Relaxed point defects in ZnZrN2 (P3m1)

Each is one defect in a periodic cell, named by the atoms that it adds and removes. Nearby atoms may have rearranged, and its site needn't be the most stable one. Unless it was free, the lattice is the bulk crystal's, which may come from another functional.

One N vacancy (N35Zn18Zr18, charge +3), loosely relaxed in r2SCAN:
71
Lattice="9.8368 0 0 4.9184 8.5189 0 0 0 10.5485" pbc="T T T"
N 4.902 0.96 1.008
N 8.239 0.959 1.014
N 3.28 3.763 1.015
N 6.569 3.794 1.003
N 9.858 3.76 1.019
N 11.49 6.632 1.034
N 4.951 6.653 1.016
N 8.187 6.653 1.021
Zr 6.547 1.872 2.311
Zr 4.901 4.73 2.309
Zr 8.2 4.725 2.298
Zr 11.462 4.726 2.44
Zr 9.83 7.561 2.436
Zr 13.1 7.558 2.438
Zr 3.387 1.948 2.468
Zr 9.713 1.95 2.465
Zr 6.545 7.432 2.459
N 0.036 0.02 3.307
N 3.24 0.019 3.303
N 6.56 0.025 3.341
N 1.642 2.792 3.304
N 3.302 5.662 3.341
N 9.817 5.668 3.34
N 4.934 2.847 3.357
N 8.177 2.852 3.36
N 6.564 5.655 3.358
Zn 0.022 0.01 5.274
Zn 3.267 0.01 5.272
Zn 6.564 0.031 5.28
Zn 1.645 2.817 5.273
Zn 4.933 2.847 5.312
Zn 8.193 2.847 5.314
Zn 3.312 5.665 5.279
Zn 6.563 5.67 5.312
Zn 9.815 5.667 5.279
N 1.65 0.954 6.281
N 4.925 0.953 6.262
N 8.211 0.956 6.264
N 3.287 3.79 6.263
N 6.566 3.795 6.27
N 9.85 3.792 6.26
N 4.93 6.637 6.262
N 8.206 6.638 6.262
N 11.487 6.634 6.25
Zr 3.273 1.884 7.636
Zr 6.546 1.877 7.646
Zr 9.822 1.881 7.637
Zr 4.905 4.721 7.648
Zr 8.186 4.719 7.646
Zr 11.463 4.729 7.578
Zr 6.545 7.557 7.635
Zr 9.835 7.556 7.582
Zr 13.093 7.552 7.582
N 4.916 2.838 8.61
N 8.202 2.837 8.61
N 11.479 2.848 8.609
N 6.56 5.683 8.608
N 9.847 5.684 8.613
N 13.11 5.684 8.615
N 8.205 8.513 8.611
N 11.479 8.512 8.616
N 14.749 8.514 8.611
Zn 11.486 3.274 10.435
Zn 8.584 8.305 10.435
Zn 14.386 8.3 10.437
Zn 4.921 2.836 10.52
Zn 8.204 2.834 10.52
Zn 6.561 5.682 10.519
Zn 9.892 5.706 10.532
Zn 13.084 5.697 10.537
Zn 11.489 8.472 10.537

One N vacancy (N35Zn18Zr18, charge -3), loosely relaxed in r2SCAN:
71
Lattice="9.8368 0 0 4.9184 8.5189 0 0 0 10.5485" pbc="T T T"
Zn 3.266 0.003 0.013
Zn 6.562 0.012 0.01
Zn 9.834 0.011 0.043
Zn 8.212 2.842 0.011
Zn 4.924 2.862 0.037
Zn 3.287 5.691 0.004
Zn 6.554 5.712 0.014
N 1.666 0.969 0.973
N 4.918 0.962 0.993
N 8.17 0.971 0.981
N 3.276 3.807 0.988
N 6.576 3.813 0.997
N 9.846 3.776 0.974
N 4.912 6.606 0.965
N 8.207 6.634 0.984
N 11.459 6.632 0.981
Zr 11.458 4.729 2.313
Zr 9.802 7.557 2.314
Zr 13.11 7.563 2.348
Zr 3.259 1.868 2.386
Zr 6.546 1.863 2.367
Zr 9.844 1.865 2.378
Zr 4.887 4.749 2.39
Zr 8.149 4.73 2.366
Zr 6.464 7.615 2.401
N 8.198 2.835 3.342
N 9.832 5.69 3.329
N 3.295 0.034 3.378
N 6.558 0.024 3.367
N 4.925 2.849 3.354
N 1.658 2.859 3.358
N 3.265 5.651 3.366
N 6.561 5.671 3.359
Zn 14.741 8.509 4.93
Zn 3.282 0.022 5.285
Zn 6.584 0.008 5.279
Zn 1.652 2.817 5.273
Zn 4.936 2.847 5.278
Zn 8.218 2.825 5.271
Zn 3.315 5.68 5.278
Zn 6.544 5.691 5.28
Zn 9.844 5.682 5.254
N 1.676 0.956 6.305
N 4.937 0.959 6.299
N 8.196 0.956 6.29
N 3.301 3.784 6.288
N 6.57 3.791 6.279
N 9.854 3.795 6.265
N 4.926 6.623 6.29
N 8.215 6.625 6.264
N 11.485 6.626 6.265
Zr 9.829 1.842 7.6
Zr 8.178 4.703 7.628
Zr 11.474 4.704 7.618
Zr 9.827 7.549 7.624
Zr 13.125 7.547 7.602
Zr 6.536 7.558 7.597
Zr 3.272 1.863 7.665
Zr 6.558 1.858 7.663
Zr 4.914 4.707 7.657
N 0.005 0.006 8.629
N 4.927 2.841 8.648
N 8.212 2.84 8.616
N 11.48 2.851 8.611
N 3.279 5.678 8.618
N 6.571 5.68 8.618
N 9.845 5.676 8.602
N 8.205 8.511 8.629
N 11.482 8.509 8.626
Zn 1.639 2.838 10.547
Zn 9.831 5.673 10.533

One N vacancy (N35Zn18Zr18, charge +1), relaxed in r2SCAN:
71
Lattice="9.8368 0 0 4.9184 8.5189 0 0 0 10.5485" pbc="T T T"
Zn 0.03 0.014 0.008
Zn 3.26 0.034 0.005
Zn 1.657 2.815 0.007
N 4.906 0.951 0.992
N 8.224 0.953 0.994
N 3.281 3.774 1
N 6.57 3.793 0.997
N 9.844 3.769 1.02
N 4.941 6.642 0.997
N 8.186 6.642 1.022
N 11.486 6.631 1
Zr 6.555 1.885 2.329
Zr 4.913 4.733 2.328
Zr 8.205 4.734 2.312
Zr 3.354 1.932 2.43
Zr 9.764 1.935 2.425
Zr 11.471 4.724 2.368
Zr 6.556 7.481 2.428
Zr 9.832 7.568 2.367
Zr 13.11 7.564 2.365
N 0.023 0.014 3.313
N 3.26 0.015 3.31
N 6.565 0.011 3.329
N 1.644 2.814 3.313
N 4.933 2.845 3.347
N 8.181 2.837 3.347
N 3.291 5.675 3.328
N 6.553 5.66 3.347
N 9.833 5.675 3.327
Zn 0.008 0.001 5.268
Zn 3.277 0.002 5.267
Zn 1.644 2.833 5.271
Zn 4.928 2.84 5.292
Zn 8.199 2.839 5.29
Zn 3.285 5.677 5.271
Zn 6.562 5.677 5.29
Zn 9.839 5.678 5.271
Zn 11.482 8.517 5.271
N 1.651 0.953 6.271
N 4.927 0.952 6.266
N 8.21 0.951 6.268
N 3.286 3.791 6.266
N 6.569 3.792 6.263
N 9.851 3.793 6.263
N 4.927 6.634 6.265
N 8.207 6.636 6.264
N 11.486 6.631 6.272
Zr 3.264 1.877 7.636
Zr 6.544 1.874 7.634
Zr 9.825 1.875 7.638
Zr 4.904 4.72 7.633
Zr 8.185 4.719 7.633
Zr 11.461 4.718 7.628
Zr 6.542 7.562 7.638
Zr 9.821 7.559 7.63
Zr 13.103 7.556 7.63
N 0.002 -0.001 8.62
N 1.642 2.836 8.623
N 4.92 2.839 8.605
N 8.198 2.839 8.604
N 3.282 5.676 8.611
N 6.561 5.677 8.604
N 9.836 5.677 8.613
N 8.195 8.518 8.62
N 11.477 8.517 8.61
Zn 4.918 2.836 10.53
Zn 8.209 2.826 10.528
Zn 6.557 5.681 10.527
Zn 9.854 5.694 10.538
Zn 13.112 5.683 10.538
Zn 11.484 8.51 10.539

One N vacancy (N35Zn18Zr18, charge -1), relaxed in r2SCAN:
71
Lattice="9.8368 0 0 4.9184 8.5189 0 0 0 10.5485" pbc="T T T"
Zn 0.182 0.064 0.028
Zn 8.214 2.844 0.003
Zn 6.577 5.681 0.008
Zn 11.39 2.708 0.08
Zn 7.99 8.494 0.068
N 4.937 0.952 0.957
N 8.26 0.955 0.987
N 3.32 3.841 0.967
N 6.559 3.781 0.991
N 9.806 3.887 0.99
N 4.954 6.646 1.011
N 8.26 6.562 1.002
N 11.514 6.653 0.979
Zr 3.241 1.876 2.267
Zr 8.205 4.724 2.34
Zr 11.46 4.713 2.321
Zr 9.809 7.558 2.328
Zr 13.114 7.569 2.332
Zr 6.517 1.881 2.354
Zr 9.769 1.939 2.393
Zr 4.882 4.69 2.358
Zr 6.556 7.465 2.427
N 0.047 0.024 3.3
N 3.272 0.002 3.325
N 1.642 2.838 3.33
N 4.881 2.803 3.329
N 9.861 5.69 3.34
N 13.115 5.692 3.327
N 11.487 8.515 3.322
N 8.158 2.836 3.353
N 6.548 5.625 3.366
Zn 0.03 0.008 5.252
Zn 3.284 0.004 5.26
Zn 1.648 2.842 5.264
Zn 4.91 2.828 5.265
Zn 8.2 2.836 5.279
Zn 6.566 5.677 5.286
Zn 9.851 5.682 5.27
Zn 13.115 5.681 5.26
Zn 11.481 8.516 5.256
N 1.657 0.962 6.289
N 4.926 0.952 6.278
N 8.22 0.953 6.27
N 3.287 3.795 6.28
N 6.566 3.79 6.268
N 9.848 3.795 6.283
N 4.934 6.643 6.272
N 8.21 6.637 6.282
N 11.493 6.638 6.276
Zr 6.544 1.882 7.629
Zr 4.907 4.717 7.625
Zr 8.192 4.722 7.632
Zr 9.823 7.568 7.644
Zr 13.107 7.562 7.628
Zr 3.26 1.878 7.663
Zr 9.83 1.884 7.653
Zr 11.47 4.719 7.65
Zr 6.55 7.56 7.66
N 0.005 0.002 8.624
N 6.569 0.005 8.603
N 1.643 2.846 8.643
N 4.929 2.845 8.602
N 8.194 2.843 8.61
N 3.292 5.686 8.604
N 6.56 5.673 8.613
N 9.838 5.681 8.602
N 8.203 8.516 8.642
Zn 6.57 0.022 10.542
Zn 4.923 2.841 10.536
Zn 3.314 5.691 10.542
Zn 9.859 5.698 10.536

One N vacancy (N35Zn18Zr18, charge +2, atomic moments summing to 0.4 μB), loosely relaxed in r2SCAN:
71
Lattice="9.8368 0 0 4.9184 8.5189 0 0 0 10.5485" pbc="T T T"
N 4.91 0.953 1
N 8.226 0.957 1.002
N 3.28 3.775 1.004
N 6.568 3.794 1.001
N 9.851 3.771 1.017
N 4.943 6.646 1.005
N 8.193 6.643 1.018
N 11.49 6.632 1.025
Zr 6.551 1.883 2.324
Zr 4.909 4.728 2.322
Zr 8.198 4.728 2.309
Zr 3.359 1.935 2.437
Zr 9.746 1.936 2.437
Zr 11.468 4.727 2.416
Zr 6.551 7.465 2.434
Zr 9.833 7.562 2.413
Zr 13.103 7.561 2.413
N 0.03 0.016 3.313
N 3.252 0.018 3.31
N 6.561 0.019 3.34
N 1.644 2.804 3.311
N 4.929 2.843 3.345
N 8.183 2.843 3.346
N 3.299 5.669 3.34
N 6.556 5.662 3.347
N 9.824 5.671 3.338
Zn 0.013 0.005 5.271
Zn 3.273 0.007 5.27
Zn 6.564 0.015 5.28
Zn 1.645 2.826 5.271
Zn 4.931 2.844 5.296
Zn 8.196 2.843 5.296
Zn 3.3 5.671 5.28
Zn 6.562 5.673 5.296
Zn 9.827 5.672 5.279
N 1.649 0.954 6.274
N 4.926 0.953 6.265
N 8.209 0.954 6.267
N 3.287 3.79 6.265
N 6.568 3.794 6.266
N 9.85 3.793 6.262
N 4.929 6.635 6.265
N 8.207 6.636 6.263
N 11.486 6.633 6.265
Zr 3.269 1.882 7.634
Zr 6.544 1.875 7.641
Zr 9.822 1.879 7.635
Zr 4.903 4.721 7.641
Zr 8.186 4.72 7.64
Zr 11.463 4.724 7.604
Zr 6.544 7.558 7.633
Zr 9.828 7.557 7.606
Zr 13.096 7.554 7.609
N 1.64 2.842 8.613
N 4.916 2.838 8.608
N 8.2 2.839 8.606
N 6.56 5.681 8.607
N 9.843 5.681 8.614
N 13.113 5.681 8.614
N 4.917 8.516 8.612
N 8.2 8.516 8.613
N 11.477 8.514 8.614
Zn 4.92 2.837 10.525
Zn 8.202 2.834 10.523
Zn 11.487 3.104 10.488
Zn 6.559 5.681 10.524
Zn 9.883 5.696 10.538
Zn 13.1 5.693 10.541
Zn 8.438 8.39 10.488
Zn 14.536 8.391 10.491
Zn 11.486 8.49 10.542

One N vacancy (N35Zn18Zr18, charge -2, atomic moments summing to 0.6 μB), loosely relaxed in r2SCAN:
71
Lattice="9.8368 0 0 4.9184 8.5189 0 0 0 10.5485" pbc="T T T"
Zn 3.11 0.019 0.037
Zn 0.249 0.118 0.048
Zn 1.574 2.684 0.046
Zn 4.914 2.835 0.007
Zn 8.206 2.851 0.018
Zn 6.575 5.681 0.02
N 4.997 0.937 0.955
N 8.269 0.964 0.992
N 6.55 3.783 1.002
N 3.317 3.875 0.963
N 9.782 3.889 0.985
N 8.249 6.551 0.993
N 4.961 6.668 0.996
N 11.514 6.655 0.962
Zr 3.143 1.817 2.184
Zr 11.457 4.698 2.301
Zr 9.805 7.565 2.299
Zr 13.111 7.562 2.342
Zr 6.494 1.88 2.381
Zr 9.787 1.918 2.392
Zr 4.874 4.672 2.379
Zr 8.201 4.72 2.373
Zr 6.552 7.505 2.41
N 4.87 2.803 3.325
N 11.462 2.877 3.336
N 9.853 5.692 3.332
N 13.108 5.689 3.332
N 8.214 8.485 3.329
N 11.484 8.509 3.332
N 14.745 8.514 3.341
N 8.151 2.838 3.373
N 6.535 5.637 3.373
Zn 4.907 2.827 5.249
Zn 0.017 0.003 5.269
Zn 3.29 0.004 5.251
Zn 1.654 2.844 5.255
Zn 8.2 2.836 5.286
Zn 3.279 5.68 5.256
Zn 6.565 5.675 5.286
Zn 9.845 5.68 5.255
Zn 11.484 8.513 5.256
N 1.656 0.96 6.287
N 4.931 0.953 6.281
N 8.216 0.952 6.289
N 3.292 3.796 6.288
N 6.567 3.79 6.286
N 9.847 3.795 6.284
N 4.935 6.639 6.287
N 8.211 6.63 6.284
N 11.495 6.635 6.273
Zr 6.542 1.884 7.632
Zr 4.908 4.713 7.632
Zr 8.193 4.718 7.636
Zr 11.467 4.723 7.641
Zr 9.831 7.562 7.636
Zr 13.111 7.561 7.641
Zr 3.263 1.874 7.659
Zr 9.831 1.891 7.652
Zr 6.554 7.556 7.656
N 0.013 0.005 8.633
N 6.573 0.005 8.602
N 4.928 2.842 8.612
N 8.195 2.84 8.617
N 11.478 2.852 8.618
N 3.292 5.682 8.603
N 6.564 5.672 8.617
N 9.84 5.682 8.599
N 8.214 8.505 8.612
Zn 6.617 0.027 10.546
Zn 3.327 5.719 10.546
Zn 9.847 5.689 10.537

One Zn vacancy (N36Zn17Zr18, charge -2), loosely relaxed in r2SCAN:
71
Lattice="9.8368 0 0 4.9184 8.5189 0 0 0 10.5485" pbc="T T T"
Zn 3.256 0.046 0.003
Zn 6.585 0.043 -0.001
Zn 1.67 2.794 0
Zn 4.921 2.84 0.033
Zn 8.184 2.796 0.005
Zn 3.331 5.677 0.003
Zn 6.519 5.677 -0.001
N 4.929 0.955 1.008
N 3.286 3.793 1.009
N 6.565 3.797 1.013
N 9.846 3.789 0.965
N 8.204 6.635 0.968
N 11.489 6.636 0.961
N 1.731 1.003 1.065
N 8.118 1 1.07
N 4.93 6.534 1.066
Zr 9.826 1.839 2.231
Zr 6.505 7.591 2.227
Zr 13.144 7.577 2.228
Zr 3.252 1.874 2.427
Zr 6.571 1.876 2.416
Zr 8.178 4.716 2.363
Zr 11.474 4.718 2.357
Zr 4.907 4.754 2.414
Zr 9.827 7.576 2.357
N 9.837 0.004 3.295
N 8.226 2.852 3.342
N 11.454 2.855 3.339
N 6.582 5.7 3.335
N 9.839 5.683 3.322
N 13.092 5.697 3.34
N 8.2 8.492 3.339
N 11.485 8.493 3.335
N 4.92 2.844 3.378
Zn 0.001 -0.001 5.234
Zn 4.924 2.839 5.295
Zn 8.22 2.833 5.27
Zn 11.463 2.836 5.267
Zn 6.565 5.697 5.263
Zn 9.839 5.679 5.256
Zn 13.113 5.694 5.267
Zn 8.191 8.504 5.266
Zn 11.493 8.504 5.263
N 1.655 0.957 6.266
N 4.929 0.951 6.279
N 8.199 0.957 6.268
N 3.286 3.793 6.28
N 6.571 3.798 6.28
N 9.85 3.799 6.269
N 4.928 6.627 6.263
N 8.21 6.633 6.267
N 11.48 6.633 6.271
Zr 3.264 1.877 7.634
Zr 6.541 1.88 7.634
Zr 4.9 4.72 7.633
Zr 8.183 4.72 7.626
Zr 11.458 4.724 7.624
Zr 9.818 7.554 7.622
Zr 9.821 1.84 7.671
Zr 6.509 7.578 7.669
Zr 13.135 7.575 7.669
N 4.916 8.515 8.547
N 3.289 0.006 8.612
N 6.548 0.006 8.608
N 1.651 2.845 8.609
N 4.918 2.84 8.622
N 8.185 2.844 8.613
N 3.281 5.666 8.612
N 6.556 5.665 8.608
N 9.836 5.678 8.605
Zn 9.84 5.679 10.545

One Zr vacancy (N36Zn18Zr17, charge -4), loosely relaxed in r2SCAN:
71
Lattice="9.8368 0 0 4.9184 8.5189 0 0 0 10.5485" pbc="T T T"
Zn 4.924 2.818 0.048
Zn 6.58 5.688 0.047
Zn 13.105 5.692 0.049
Zn 9.838 0.167 0.092
Zn 8.346 2.754 0.091
Zn 11.33 2.753 0.093
N 1.75 0.889 0.899
N 8.1 0.891 0.896
N 9.841 3.911 0.897
N 8.224 6.644 0.939
N 4.922 0.934 0.952
N 3.28 3.788 0.978
N 6.579 3.788 0.978
N 4.93 6.649 0.971
N 11.467 6.638 0.951
Zr 9.822 7.562 2.272
Zr 3.165 1.897 2.358
Zr 6.655 1.891 2.355
Zr 8.232 4.637 2.356
Zr 11.426 4.63 2.356
Zr 4.904 4.723 2.405
Zr 6.487 7.645 2.354
Zr 13.168 7.651 2.356
N 4.921 2.826 3.306
N 6.565 5.684 3.308
N 9.841 5.692 3.329
N 13.105 5.689 3.306
N 8.206 8.516 3.328
N 11.467 8.512 3.327
N 1.812 2.94 3.415
N 8.023 2.938 3.412
N 4.917 8.321 3.411
Zn 3.272 0.002 5.238
Zn 6.568 0 5.237
Zn 4.922 2.844 5.225
Zn 3.291 5.673 5.223
Zn 6.558 5.674 5.225
Zn 9.842 5.667 5.24
Zn 9.841 0.048 5.261
Zn 8.244 2.816 5.262
Zn 11.437 2.814 5.266
N 1.645 0.954 6.296
N 4.928 0.967 6.263
N 8.21 0.956 6.297
N 3.299 3.8 6.312
N 6.557 3.8 6.316
N 9.845 3.79 6.298
N 4.929 6.621 6.312
N 8.197 6.628 6.257
N 11.5 6.628 6.262
Zr 3.264 1.89 7.644
Zr 6.543 1.885 7.641
Zr 8.176 4.72 7.646
Zr 11.47 4.715 7.646
Zr 6.536 7.55 7.643
Zr 9.819 7.557 7.593
Zr 13.106 7.554 7.641
Zr 9.82 1.876 7.675
Zr 4.901 4.721 7.661
N 1.638 2.838 8.63
N 4.92 2.83 8.627
N 8.198 2.842 8.627
N 6.564 5.682 8.627
N 9.84 5.693 8.569
N 13.108 5.684 8.628
N 4.921 8.516 8.627
N 8.211 8.513 8.565
N 11.462 8.508 8.568
Zn 9.84 5.702 10.528
Zn 8.217 8.509 10.525
Zn 11.461 8.508 10.529

One Zr vacancy (N36Zn18Zr17, charge -3, atomic moments summing to 0.8 μB), loosely relaxed in r2SCAN:
71
Lattice="9.8368 0 0 4.9184 8.5189 0 0 0 10.5485" pbc="T T T"
Zn 4.919 2.825 0.033
Zn 6.58 5.687 0.029
Zn 13.108 5.685 0.034
Zn 9.839 0.14 0.084
Zn 8.326 2.766 0.084
Zn 11.335 2.757 0.09
N 1.757 0.89 0.892
N 4.933 0.933 0.937
N 8.097 0.889 0.892
N 9.847 3.916 0.894
N 8.232 6.648 0.942
N 11.472 6.65 0.939
N 3.284 3.792 0.986
N 6.581 3.789 0.978
N 4.931 6.646 0.971
Zr 9.812 7.559 2.312
Zr 3.165 1.904 2.367
Zr 6.641 1.91 2.385
Zr 8.228 4.64 2.358
Zr 11.432 4.628 2.368
Zr 4.909 4.723 2.401
Zr 6.49 7.637 2.36
Zr 13.174 7.627 2.387
N 3.287 0 3.332
N 4.915 2.829 3.31
N 6.569 5.685 3.307
N 9.843 5.69 3.332
N 13.104 5.682 3.31
N 11.468 8.512 3.331
N 1.809 2.937 3.416
N 8.036 2.932 3.408
N 4.918 8.339 3.404
Zn 3.275 0.003 5.25
Zn 6.569 0.002 5.248
Zn 4.918 2.844 5.235
Zn 3.289 5.67 5.235
Zn 6.559 5.677 5.231
Zn 9.84 0.053 5.264
Zn 8.246 2.815 5.266
Zn 11.436 2.812 5.273
Zn 9.842 5.67 5.25
N 1.645 0.955 6.289
N 4.928 0.966 6.262
N 8.21 0.956 6.295
N 3.296 3.799 6.31
N 6.557 3.798 6.305
N 9.845 3.791 6.291
N 4.929 6.623 6.302
N 8.197 6.628 6.259
N 11.498 6.629 6.261
Zr 3.26 1.887 7.644
Zr 6.544 1.891 7.637
Zr 8.176 4.712 7.639
Zr 11.467 4.713 7.644
Zr 6.528 7.555 7.637
Zr 9.822 7.56 7.589
Zr 13.111 7.55 7.635
Zr 9.825 1.88 7.675
Zr 4.906 4.724 7.653
N 9.835 0 8.634
N 1.641 2.84 8.638
N 4.917 2.834 8.621
N 8.199 2.837 8.635
N 6.568 5.683 8.62
N 9.835 5.693 8.567
N 13.109 5.68 8.623
N 8.208 8.508 8.564
N 11.468 8.512 8.569
Zn 9.836 5.702 10.516
Zn 8.221 8.499 10.515
Zn 11.436 8.492 10.518

One interstitial N atom (N37Zn18Zr18, charge +1, atomic moments summing to 1.5 μB), loosely relaxed in r2SCAN:
73
Lattice="9.8368 0 0 4.9184 8.5189 0 0 0 10.5485" pbc="T T T"
Zn 4.908 2.816 0.019
Zn 8.185 2.85 0.012
Zn 3.295 5.688 0.008
Zn 6.577 5.707 0.016
Zn 9.868 5.717 0.012
Zn 11.48 8.498 0.014
N 1.065 1.289 0.446
N 2.045 0.744 1.038
N 4.975 0.936 1.05
N 8.153 0.948 1.03
N 3.288 3.771 1.019
N 6.57 3.797 1.015
N 9.832 3.856 1.033
N 11.517 6.622 1.038
N 4.964 6.667 1.02
N 8.242 6.611 1.055
Zr 4.944 4.719 2.332
Zr 8.225 4.716 2.346
Zr 6.585 1.859 2.351
Zr 9.8 1.908 2.408
Zr 11.491 4.713 2.411
Zr 9.872 7.536 2.434
Zr 13.121 7.542 2.403
Zr 3.374 1.889 2.504
Zr 6.591 7.486 2.491
N 0.036 0.009 3.338
N 1.664 2.808 3.343
N 8.228 2.831 3.354
N 4.978 2.863 3.378
N 6.576 5.635 3.376
N 3.316 5.663 3.351
N 9.856 5.655 3.375
N 8.248 8.498 3.397
N 11.511 8.517 3.373
Zn 6.575 0.002 5.298
Zn 1.668 2.821 5.289
Zn 4.973 2.843 5.32
Zn 8.216 2.832 5.296
Zn 3.335 5.654 5.281
Zn 6.586 5.654 5.317
Zn 9.842 5.664 5.302
Zn 4.95 8.516 5.288
Zn 8.233 8.509 5.329
N 1.674 0.944 6.291
N 8.223 0.949 6.279
N 4.961 0.951 6.296
N 3.321 3.787 6.282
N 6.599 3.785 6.297
N 9.864 3.777 6.275
N 4.95 6.616 6.273
N 8.228 6.621 6.291
N 11.505 6.622 6.267
Zr 3.29 1.87 7.645
Zr 9.843 1.862 7.634
Zr 11.48 4.724 7.595
Zr 6.557 7.547 7.643
Zr 9.852 7.545 7.639
Zr 13.112 7.538 7.601
Zr 6.568 1.874 7.665
Zr 4.927 4.71 7.666
Zr 8.212 4.71 7.663
N 4.936 2.826 8.639
N 8.237 2.824 8.637
N 1.67 2.858 8.568
N 3.299 5.668 8.623
N 6.585 5.674 8.636
N 9.866 5.672 8.63
N 4.916 8.485 8.57
N 8.224 8.501 8.623
N 11.503 8.509 8.628
Zn 11.448 3.226 10.441
Zn 14.42 8.387 10.446
Zn 8.505 8.361 10.507

One interstitial N atom (N37Zn18Zr18, charge +3), loosely relaxed in r2SCAN:
73
Lattice="9.8368 0 0 4.9184 8.5189 0 0 0 10.5485" pbc="T T T"
N 4.317 1.306 0.164
N 5.159 0.84 0.808
N 1.616 0.966 1.031
N 8.175 0.966 1.031
N 3.254 3.822 1.023
N 6.529 3.793 1.018
N 9.818 3.808 1.013
N 11.464 6.649 1.03
N 4.905 6.65 1.045
N 8.194 6.663 1.02
Zr 9.803 1.882 2.325
Zr 8.151 4.738 2.31
Zr 11.448 4.737 2.338
Zr 4.883 4.733 2.442
Zr 6.512 7.569 2.445
Zr 6.631 1.941 2.48
Zr 3.134 1.951 2.47
Zr 9.813 7.46 2.466
Zr 13.09 7.563 2.452
N 3.294 0.033 3.314
N 6.513 0.024 3.336
N 4.89 2.8 3.31
N 6.553 5.676 3.349
N 9.814 0.031 3.36
N 8.191 2.863 3.364
N 11.434 2.859 3.366
N 9.805 5.667 3.364
N 13.077 5.676 3.358
Zn 3.287 0.01 5.272
Zn 6.541 0.007 5.286
Zn 9.818 0.049 5.291
Zn 4.904 2.824 5.272
Zn 11.447 2.85 5.315
Zn 8.208 2.859 5.313
Zn 6.587 5.664 5.277
Zn 9.828 5.667 5.314
Zn 13.07 5.672 5.287
N 1.638 0.962 6.269
N 4.914 0.958 6.281
N 8.192 0.966 6.278
N 3.27 3.794 6.263
N 6.555 3.797 6.261
N 9.832 3.798 6.287
N 4.909 6.638 6.256
N 8.193 6.638 6.264
N 11.468 6.638 6.273
Zr 3.249 1.888 7.619
Zr 6.54 1.886 7.621
Zr 4.896 4.74 7.56
Zr 6.514 7.553 7.564
Zr 9.815 7.559 7.631
Zr 13.096 7.557 7.596
Zr 9.811 1.885 7.668
Zr 8.168 4.726 7.663
Zr 11.449 4.722 7.66
N 6.553 0.002 8.608
N 1.643 2.836 8.623
N 8.176 2.839 8.622
N 4.913 2.868 8.591
N 6.53 5.693 8.617
N 9.825 5.69 8.622
N 13.117 5.685 8.617
N 8.163 8.506 8.59
N 14.744 8.512 8.621
Zn 4.877 3.465 10.381
Zn 7.651 8.253 10.392
Zn 11.881 8.295 10.431
Zn 8.153 2.844 10.538
Zn 11.431 2.874 10.538
Zn 6.509 5.718 10.544
Zn 9.817 5.7 10.539
Zn 13.106 5.735 10.544
Zn 14.711 8.496 10.547

One interstitial N atom (N37Zn18Zr18, charge -1), loosely relaxed in r2SCAN:
73
Lattice="9.8368 0 0 4.9184 8.5189 0 0 0 10.5485" pbc="T T T"
Zn 4.922 2.839 0.007
Zn 8.19 2.832 0.009
Zn 11.465 2.833 0.05
Zn 6.548 5.675 0.013
Zn 4.918 8.518 0.009
Zn 8.184 8.513 0.046
N 8.153 0.965 0.922
N 4.91 6.584 0.923
N 11.439 6.608 0.917
N 1.629 0.944 1.024
N 4.91 0.962 0.982
N 3.286 3.778 0.982
N 6.565 3.792 0.999
N 9.825 3.777 1.013
N 8.177 6.63 1.017
Zr 13.04 7.527 2.153
Zr 9.804 7.546 2.344
Zr 6.542 1.85 2.357
Zr 9.822 1.837 2.421
Zr 3.266 1.88 2.427
Zr 4.881 4.726 2.355
Zr 8.16 4.711 2.366
Zr 11.441 4.71 2.352
Zr 6.504 7.582 2.42
N 14.465 8.352 3.2
N 4.932 2.846 3.342
N 8.19 2.824 3.348
N 6.537 5.685 3.35
N 9.814 5.667 3.34
N 13.095 5.666 3.289
N 11.452 8.507 3.294
N 3.406 0.014 3.355
N 1.71 2.937 3.359
N 0.776 0.443 3.839
Zn 6.614 0.009 5.219
Zn 3.317 5.721 5.216
Zn 3.321 0.05 5.279
Zn 1.706 2.846 5.283
Zn 4.95 2.855 5.275
Zn 8.257 2.857 5.277
Zn 6.604 5.722 5.279
Zn 9.868 5.695 5.265
Zn 0.07 0.041 5.552
N 4.973 0.982 6.285
N 8.247 0.982 6.288
N 3.333 3.824 6.285
N 6.612 3.821 6.27
N 9.891 3.805 6.286
N 4.968 6.656 6.287
N 8.238 6.674 6.285
N 11.524 6.657 6.266
N 1.747 1.016 6.431
Zr 6.589 1.903 7.622
Zr 8.22 4.742 7.643
Zr 11.502 4.743 7.616
Zr 4.95 4.751 7.619
Zr 9.865 7.585 7.614
Zr 3.305 1.903 7.699
Zr 9.887 1.927 7.712
Zr 6.617 7.584 7.71
Zr 13.138 7.582 7.655
N 0.036 0.02 8.626
N 6.592 0.02 8.588
N 4.989 2.883 8.618
N 8.233 2.877 8.618
N 3.313 5.701 8.587
N 6.607 5.692 8.622
N 9.877 5.706 8.601
N 3.349 0.015 8.659
N 1.688 2.895 8.663
Zn 6.49 0.025 10.509
Zn 3.272 5.606 10.507
Zn 9.818 5.67 10.542
